Relaxed crystal structures

PbWO4 (I41/a), relaxed in r2SCAN+rVV10:
{"group": "I4_1/a", "origin": 2, "cell": {"a": 5.454, "c": 11.924}, "sites": [["Pb", "4b", 0, 0.25, 0.625], ["W", "4a", 0, 0.25, 0.125], ["O", "16f", 0.2315, 0.1059, 0.0419]]}

PbSiTeO6 (P312), relaxed in r2SCAN+rVV10:
{"group": "P312", "cell": {"a": 4.963, "c": 5.46}, "sites": [["Pb", "1a", 0, 0, 0], ["Si", "1d", "1/3", "2/3", 0.5], ["Te", "1f", "2/3", "1/3", 0.5], ["O", "6l", 0.374, -0.019, 0.3096]]}

Pb(IO3)2 (P-3), relaxed in r2SCAN+rVV10:
{"group": "P-3", "cell": {"a": 6.218, "c": 4.221}, "sites": [["Pb", "1a", 0, 0, 0], ["I", "2d", "2/3", "1/3", 0.4867], ["O", "6g", 0.399, 0.0924, 0.2715]]}

PbSn(BO3)2 (R-3), relaxed in r2SCAN+rVV10:
{"group": "R-3", "cell": {"a": 4.975, "c": 16.768}, "sites": [["Pb", "3a", 0, 0, 0], ["Sn", "3b", 0, 0, 0.5], ["B", "6c", 0, 0, 0.2352], ["O", "18f", 0.2476, -0.0505, 0.2382]]}

SrPb(BO3)2 (R-3), relaxed in r2SCAN+rVV10:
{"group": "R-3", "cell": {"a": 5.022, "c": 17.156}, "sites": [["Sr", "3a", 0, 0, 0], ["Pb", "3b", 0, 0, 0.5], ["B", "6c", 0, 0, 0.2375], ["O", "18f", 0.2593, -0.0272, 0.2408]]}

PbMg(BO3)2 (R-3), relaxed in r2SCAN+rVV10:
{"group": "R-3", "cell": {"a": 4.789, "c": 15.159}, "sites": [["Mg", "3a", 0, 0, 0], ["Pb", "3b", 0, 0, 0.5], ["B", "6c", 0, 0, 0.2507], ["O", "18f", 0.294, 0.0141, 0.2511]]}

PbHg(BO3)2 (R-3), relaxed in r2SCAN+rVV10:
{"group": "R-3", "cell": {"a": 4.97, "c": 16.214}, "sites": [["Hg", "3a", 0, 0, 0], ["Pb", "3b", 0, 0, 0.5], ["B", "6c", 0, 0, 0.2433], ["O", "18f", 0.2688, -0.0154, 0.2446]]}
